Relaxed structures from a DFT study of Ca on Al's site next to interstitial H in Al2O3 (R-3c)

They can include metastable forms, forms that only their symmetry keeps from distorting, and reference structures, such as a clean host or a free molecule. Many lattices were held, and may come from another functional. Learned potentials proposed many of the starting structures, and made any amorphous part.

A supercell with the defect (31 Al, 1 Ca, 1 H and 48 O atoms, charge +1, net moment 1 μB), relaxed in r2SCAN:
81
Lattice="4.7596 8.2438 0 9.5191 0 0 4.7596 -2.7479 -8.6642" pbc="T T T"
Al 14.256 -0.089 -8.531
Al 9.52 0.019 -8.444
Al 11.875 4.116 -8.431
Al 16.646 4.112 -8.404
O 5.657 -1.392 -7.607
O 10.448 -1.344 -7.616
O 7.865 -0.109 -7.605
O 12.635 -0.138 -7.622
O 10.253 1.488 -7.601
O 8.076 2.732 -7.589
O 12.766 2.73 -7.642
O 10.241 4.009 -7.584
O 14.994 4.079 -7.633
O 12.606 5.63 -7.623
O 17.371 5.601 -7.577
O 15.017 1.336 -7.529
H 14.443 1.056 -6.767
Al 11.906 1.352 -6.787
Al 14.284 5.563 -6.837
Al 7.245 1.366 -6.683
Al 9.495 5.481 -6.737
Al 7.066 -1.372 -6.312
Al 11.898 -1.384 -6.255
Al 9.566 2.744 -6.268
Ca 14.238 2.951 -5.798
O 8.76 -1.375 -5.534
O 13.291 1.118 -5.458
O 4.009 -1.528 -5.401
O 6.412 0.104 -5.417
O 11.136 0.077 -5.431
O 8.693 1.32 -5.43
O 6.712 2.593 -5.372
O 11.233 2.652 -5.43
O 8.838 4.219 -5.404
O 13.339 4.747 -5.351
O 10.93 5.537 -5.407
O 15.705 5.475 -5.416
Al 7.212 4.127 -4.561
Al 4.767 -0.069 -4.537
Al 9.562 0.023 -4.528
Al 11.797 4.19 -4.516
Al 11.919 1.335 -4.127
Al 7.177 1.371 -4.058
Al 9.499 5.507 -4.088
Al 14.303 5.506 -3.971
O 12.687 2.88 -3.363
O 5.484 1.266 -3.287
O 10.279 1.263 -3.253
O 5.665 4.065 -3.324
O 3.299 -0.016 -3.227
O 8.081 -0.008 -3.249
O 7.903 2.861 -3.203
O 10.444 4.141 -3.234
O 7.858 5.371 -3.244
O 12.614 5.418 -3.16
O 10.241 6.972 -3.23
O 15.004 6.99 -3.249
Al 4.762 2.731 -2.402
Al 9.548 2.746 -2.43
Al 7.144 6.864 -2.39
Al 11.884 6.896 -2.368
Al 4.744 -0.008 -1.921
Al 9.514 -0.013 -1.909
Al 7.175 4.106 -1.903
Al 11.895 4.162 -1.883
O 1.636 -0.123 -1.09
O 6.407 -0.101 -1.111
O 4.03 1.492 -1.109
O 8.784 1.467 -1.109
O 6.215 2.748 -1.104
O 10.994 2.732 -1.115
O 4.033 4.002 -1.098
O 8.823 4.005 -1.062
O 6.381 5.595 -1.129
O 8.573 6.873 -1.089
O 13.344 6.875 -1.067
O 11.137 5.589 -1.009
Al 2.389 1.358 -0.272
Al 7.124 1.366 -0.252
Al 4.753 5.497 -0.244
Al 9.464 5.543 -0.17

A supercell with the defect (31 Al, 1 Ca, 1 H and 48 O atoms, charge +1, net moment 1 μB), relaxed in HSE06:
81
Lattice="4.7596 8.2438 0 9.5191 0 0 4.7596 -2.7479 -8.6642" pbc="T T T"
Al 14.256 -0.09 -8.532
Al 9.516 0.021 -8.441
Al 11.873 4.115 -8.432
Al 16.646 4.111 -8.403
O 5.654 -1.395 -7.61
O 10.447 -1.342 -7.617
O 7.864 -0.111 -7.603
O 12.635 -0.139 -7.622
O 10.253 1.488 -7.6
O 8.075 2.731 -7.588
O 12.765 2.731 -7.645
O 10.24 4.008 -7.585
O 14.993 4.077 -7.637
O 12.606 5.627 -7.627
O 17.368 5.601 -7.577
O 15.014 1.333 -7.528
Al 14.289 5.563 -6.852
H 14.444 1.057 -6.769
Al 11.906 1.35 -6.79
Al 7.246 1.366 -6.68
Al 9.491 5.477 -6.739
Al 7.055 -1.373 -6.321
Al 11.899 -1.385 -6.251
Al 9.566 2.74 -6.263
Ca 14.226 2.958 -5.804
O 8.75 -1.401 -5.534
O 13.292 1.12 -5.458
O 4.009 -1.529 -5.402
O 6.413 0.101 -5.418
O 11.133 0.077 -5.432
O 8.695 1.318 -5.427
O 6.699 2.593 -5.37
O 11.238 2.657 -5.43
O 8.838 4.218 -5.405
O 10.927 5.537 -5.409
O 15.708 5.476 -5.415
O 13.347 4.778 -5.347
Al 7.213 4.123 -4.567
Al 4.769 -0.069 -4.54
Al 9.565 0.031 -4.523
Al 11.795 4.198 -4.512
Al 11.923 1.338 -4.128
Al 7.179 1.375 -4.061
Al 9.497 5.508 -4.088
Al 14.313 5.504 -3.953
O 12.691 2.885 -3.367
O 8.083 -0.007 -3.251
O 5.486 1.264 -3.285
O 10.283 1.266 -3.252
O 5.667 4.064 -3.319
O 3.299 -0.015 -3.228
O 7.905 2.863 -3.204
O 10.445 4.143 -3.234
O 7.857 5.371 -3.245
O 12.615 5.418 -3.155
O 10.241 6.972 -3.232
O 15.005 6.994 -3.249
Al 4.763 2.729 -2.402
Al 9.549 2.747 -2.433
Al 7.147 6.865 -2.392
Al 11.884 6.897 -2.37
Al 4.745 -0.007 -1.923
Al 9.514 -0.011 -1.905
Al 7.175 4.105 -1.903
Al 11.896 4.163 -1.878
O 1.636 -0.123 -1.091
O 6.407 -0.101 -1.112
O 4.031 1.493 -1.11
O 8.784 1.468 -1.109
O 6.215 2.749 -1.103
O 10.994 2.732 -1.116
O 4.034 4.002 -1.097
O 8.823 4.005 -1.064
O 6.381 5.595 -1.13
O 8.573 6.874 -1.091
O 13.344 6.875 -1.066
O 11.137 5.59 -1.008
Al 2.391 1.358 -0.275
Al 7.124 1.367 -0.253
Al 4.753 5.497 -0.242
Al 9.462 5.543 -0.176

A supercell with the defect (31 Al, 1 Ca, 1 H and 48 O atoms, charge +1, net moment 1 μB), relaxed in PBEsol:
81
Lattice="4.7596 8.2438 0 9.5191 0 0 4.7596 -2.7479 -8.6642" pbc="T T T"
Al 14.259 -0.088 -8.524
Al 9.519 0.013 -8.444
Al 11.88 4.117 -8.424
Al 16.646 4.114 -8.403
O 5.664 -1.388 -7.601
O 10.449 -1.348 -7.615
O 7.864 -0.113 -7.612
O 12.633 -0.138 -7.623
O 10.248 1.487 -7.603
O 8.074 2.729 -7.593
O 12.771 2.733 -7.631
O 10.24 4.009 -7.585
O 14.997 4.07 -7.625
O 12.608 5.635 -7.619
O 17.373 5.603 -7.579
O 15.003 1.34 -7.515
Al 11.905 1.355 -6.788
Al 14.277 5.56 -6.824
H 14.396 1.063 -6.741
Al 7.236 1.353 -6.704
Al 9.501 5.488 -6.74
Al 7.097 -1.376 -6.289
Al 11.896 -1.382 -6.26
Al 9.562 2.75 -6.274
Ca 14.273 2.948 -5.787
O 8.781 -1.374 -5.497
O 13.31 1.121 -5.478
O 4.008 -1.53 -5.401
O 6.42 0.107 -5.411
O 11.145 0.086 -5.431
O 8.685 1.325 -5.442
O 6.743 2.59 -5.378
O 11.224 2.64 -5.431
O 8.837 4.221 -5.403
O 13.32 4.689 -5.38
O 10.929 5.537 -5.405
O 15.702 5.471 -5.423
Al 7.211 4.143 -4.552
Al 4.77 -0.073 -4.54
Al 9.561 0.012 -4.537
Al 11.798 4.175 -4.528
Al 11.916 1.332 -4.126
Al 9.504 5.505 -4.083
Al 7.173 1.36 -4.044
Al 14.275 5.527 -4.018
O 12.677 2.872 -3.357
O 5.48 1.27 -3.292
O 10.273 1.26 -3.255
O 5.658 4.071 -3.345
O 3.302 -0.016 -3.231
O 8.081 -0.01 -3.243
O 7.896 2.861 -3.204
O 10.442 4.136 -3.235
O 7.861 5.371 -3.24
O 12.608 5.411 -3.173
O 10.24 6.974 -3.228
O 15.008 6.989 -3.247
Al 4.76 2.739 -2.409
Al 9.545 2.743 -2.429
Al 7.141 6.864 -2.392
Al 11.884 6.887 -2.371
Al 4.742 -0.008 -1.915
Al 9.517 -0.015 -1.911
Al 7.174 4.108 -1.897
Al 11.894 4.155 -1.889
O 1.638 -0.125 -1.087
O 6.407 -0.103 -1.111
O 4.031 1.494 -1.109
O 8.784 1.467 -1.111
O 6.213 2.748 -1.107
O 10.991 2.731 -1.114
O 4.034 4.001 -1.104
O 8.824 4.005 -1.061
O 6.384 5.594 -1.126
O 8.573 6.872 -1.084
O 13.342 6.873 -1.069
O 11.138 5.588 -1.011
Al 2.387 1.36 -0.267
Al 7.125 1.365 -0.256
Al 4.753 5.495 -0.253
Al 9.468 5.537 -0.164

A supercell with the defect (31 Al, 1 Ca, 1 H and 48 O atoms, charge +1, net moment 1 μB), relaxed in RPBE:
81
Lattice="4.7596 8.2438 0 9.5191 0 0 4.7596 -2.7479 -8.6642" pbc="T T T"
Al 14.257 -0.09 -8.528
Al 9.52 0.014 -8.444
Al 11.88 4.116 -8.423
Al 16.645 4.112 -8.401
O 5.659 -1.389 -7.602
O 10.445 -1.348 -7.616
O 7.866 -0.109 -7.613
O 12.634 -0.135 -7.625
O 10.252 1.484 -7.603
O 8.073 2.729 -7.595
O 12.77 2.733 -7.628
O 10.243 4.013 -7.584
O 15 4.069 -7.62
O 12.61 5.632 -7.621
O 17.374 5.598 -7.578
O 15.014 1.34 -7.524
H 14.42 1.067 -6.761
Al 11.907 1.354 -6.787
Al 14.279 5.557 -6.827
Al 7.242 1.355 -6.701
Al 9.5 5.487 -6.74
Al 7.092 -1.375 -6.293
Al 11.895 -1.383 -6.259
Al 9.564 2.749 -6.273
Ca 14.267 2.944 -5.762
O 8.776 -1.368 -5.502
O 13.303 1.117 -5.472
O 4.004 -1.527 -5.4
O 6.417 0.105 -5.412
O 11.14 0.079 -5.431
O 8.692 1.324 -5.44
O 6.743 2.594 -5.382
O 11.223 2.646 -5.43
O 8.837 4.218 -5.403
O 13.315 4.698 -5.38
O 10.931 5.54 -5.405
O 15.705 5.471 -5.422
Al 7.212 4.143 -4.554
Al 4.769 -0.074 -4.541
Al 9.562 0.013 -4.533
Al 11.794 4.177 -4.526
Al 11.916 1.331 -4.125
Al 9.502 5.506 -4.083
Al 7.174 1.362 -4.047
Al 14.277 5.525 -4.011
O 12.68 2.871 -3.359
O 5.482 1.275 -3.296
O 10.277 1.264 -3.254
O 5.653 4.069 -3.346
O 3.296 -0.016 -3.228
O 8.076 -0.01 -3.245
O 7.899 2.858 -3.204
O 10.438 4.138 -3.234
O 7.861 5.374 -3.24
O 12.61 5.417 -3.172
O 10.242 6.971 -3.228
O 15.009 6.985 -3.247
Al 4.76 2.738 -2.407
Al 9.546 2.743 -2.43
Al 7.141 6.863 -2.39
Al 11.883 6.889 -2.369
Al 4.74 -0.008 -1.916
Al 9.516 -0.015 -1.91
Al 7.176 4.107 -1.897
Al 11.894 4.157 -1.888
O 1.635 -0.122 -1.087
O 6.403 -0.099 -1.111
O 4.029 1.491 -1.11
O 8.781 1.463 -1.111
O 6.217 2.748 -1.108
O 10.996 2.731 -1.115
O 4.033 4.005 -1.105
O 8.823 4.009 -1.06
O 6.381 5.59 -1.127
O 8.577 6.871 -1.083
O 13.345 6.873 -1.068
O 11.135 5.584 -1.01
Al 2.387 1.359 -0.269
Al 7.124 1.365 -0.255
Al 4.753 5.496 -0.252
Al 9.467 5.539 -0.16
